Relaxed structures: Fm-3m RbH(110) on Fd-3m MgAl2O4(110)

2 cells of RbH(110) on 1 of MgAl2O4(110), with [001] along [1-10]; the film is strained by −4.4% and −4.4% in the plane and +2.7% along its normal. The learned potential PET-MAD placed the film on the substrate, for up to three pairs of terminations. DFT then relaxed up to 6 Å on each side of the interface, with the rest of the substrate held and the rest of the film rigid, and the same atoms of each slab alone.

The interface (28 Al, 18 H, 14 Mg, 56 O and 18 Rb atoms), relaxed in r2SCAN+rVV10:
134
Lattice="5.7005 0 0 0 8.0617 0 0 0 51.2" pbc="T T F"
O 3.697 4.549 6.502
O 2.929 1.198 6.708
Al 3.006 3.001 6.835
Mg 2.95 5.984 7.701
O 1.476 2.97 7.765
Mg 5.477 4.125 7.754
O 1.402 7.169 7.911
Al 1.571 0.89 7.982
O 4.378 7.204 8.018
Al 4.166 0.88 8.123
O 4.21 2.736 8.167
O 0.067 0.906 9.042
Al 0.059 6.991 9.194
O 2.78 1.151 9.324
O 2.862 4.902 9.45
O 0.004 5.119 9.422
Al 2.868 3.035 9.469
Mg 0.008 1.99 10.706
Al 1.419 5.048 10.73
Al 4.286 5.063 10.743
O 1.259 6.923 10.735
O 1.563 3.14 10.764
O 4.139 3.13 10.816
O 4.456 6.942 10.755
Mg 2.849 7.974 10.809
O 2.85 4.93 12.018
O 0 5.147 12.018
Al 2.85 3.023 12.171
Al 0 7.054 12.171
O 0 0.899 12.324
O 2.85 1.116 12.324
Al 1.425 1.008 13.596
Al 4.275 1.008 13.596
O 1.578 2.915 13.596
O 4.122 2.915 13.596
Mg 0 4.031 13.596
Mg 2.85 6.046 13.596
O 1.272 7.162 13.596
O 4.429 7.162 13.596
O 0 0.899 14.868
O 2.85 1.116 14.868
Al 2.85 3.023 15.021
Al 0 7.054 15.021
O 2.85 4.93 15.174
O 0 5.147 15.174
Mg 2.85 0 16.446
Mg 0 2.015 16.446
O 1.578 3.131 16.446
O 4.122 3.131 16.446
Al 1.425 5.039 16.446
Al 4.275 5.039 16.446
O 1.272 6.946 16.446
O 4.429 6.946 16.446
O 2.85 4.93 17.718
O 0 5.147 17.718
Al 2.85 3.023 17.871
Al 0 7.054 17.871
O 0 0.899 18.025
O 2.85 1.116 18.025
Al 1.425 1.008 19.296
Al 4.275 1.008 19.296
O 1.578 2.915 19.296
O 4.122 2.915 19.296
Mg 0 4.031 19.296
Mg 2.85 6.046 19.296
O 1.272 7.162 19.296
O 4.429 7.162 19.296
O 0 0.899 20.568
O 2.85 1.116 20.568
Al 2.85 3.023 20.722
Al 0 7.054 20.722
O 2.85 4.93 20.875
O 0 5.147 20.875
O 1.566 3.144 22.148
O 4.13 3.137 22.101
O 1.259 6.925 22.15
O 4.459 6.945 22.146
Mg 2.846 7.965 22.064
Mg 0.005 2.001 22.167
Al 1.432 5.049 22.165
Al 4.279 5.059 22.158
O 0.014 5.117 23.436
O 2.779 1.135 23.54
Al 2.86 3.048 23.482
O 2.866 4.913 23.482
Al 0.052 6.984 23.676
O 0.069 0.91 23.826
Al 4.157 0.862 24.722
O 4.194 2.686 24.749
Al 1.596 0.879 24.876
O 4.382 7.187 24.885
Mg 5.533 4.034 25
O 1.365 7.174 24.969
O 1.559 2.957 25.152
Mg 2.93 5.991 25.4
O 2.973 1.097 26.165
Al 3.078 2.992 26.229
O 4.11 4.495 26.366
H 2.316 6.2 27.384
Rb 5.401 6.783 27.447
H 2.651 2.969 27.855
Rb 0.016 3.038 28.168
Rb 2.669 0.517 29.16
H 5.51 0.757 29.598
Rb 2.834 4.923 29.742
H 5.655 4.964 29.958
H 2.708 2.769 31.691
H 2.757 6.928 31.808
Rb 5.607 6.98 31.847
Rb 5.565 2.795 31.883
Rb 2.73 0.846 33.969
H 5.581 0.846 33.969
Rb 2.73 4.876 33.969
H 5.581 4.876 33.969
H 2.73 2.861 36.134
Rb 5.581 2.861 36.134
H 2.73 6.892 36.134
Rb 5.581 6.892 36.134
Rb 2.73 0.846 38.299
H 5.581 0.846 38.299
Rb 2.73 4.876 38.299
H 5.581 4.876 38.299
H 2.719 2.863 40.397
H 2.719 6.894 40.397
Rb 5.569 2.861 40.466
Rb 5.569 6.892 40.466
Rb 2.735 0.854 42.595
Rb 2.735 4.885 42.595
H 5.579 0.843 42.716
H 5.579 4.874 42.716
H 2.728 2.876 44.593
H 2.728 6.907 44.593
Rb 5.58 2.858 44.766
Rb 5.58 6.889 44.766

The strained slab of Fm-3m RbH(110) alone (18 H and 18 Rb atoms), relaxed in r2SCAN+rVV10:
36
Lattice="5.7005 0 0 0 8.0617 0 0 0 30.72" pbc="T T F"
Rb 5.521 2.895 6.74
Rb 5.645 6.923 6.739
H 2.665 2.874 6.911
H 2.801 6.9 6.912
H 5.576 0.881 8.787
H 5.582 4.908 8.793
Rb 2.734 0.855 8.915
Rb 2.736 4.886 8.92
Rb 5.583 2.893 11.03
Rb 5.584 6.912 11.028
H 2.736 2.871 11.101
H 2.727 6.898 11.092
Rb 2.736 0.861 13.185
H 5.587 0.861 13.185
Rb 2.736 4.892 13.185
H 5.587 4.892 13.185
H 2.736 2.877 15.35
Rb 5.587 2.877 15.35
H 2.736 6.908 15.35
Rb 5.587 6.908 15.35
Rb 2.736 0.861 17.514
H 5.587 0.861 17.514
Rb 2.736 4.892 17.514
H 5.587 4.892 17.514
H 2.725 2.879 19.613
H 2.725 6.91 19.613
Rb 5.575 2.877 19.682
Rb 5.575 6.908 19.682
Rb 2.741 0.87 21.81
Rb 2.741 4.9 21.81
H 5.585 0.859 21.932
H 5.585 4.89 21.932
H 2.734 2.892 23.809
H 2.734 6.923 23.809
Rb 5.586 2.874 23.982
Rb 5.586 6.905 23.982
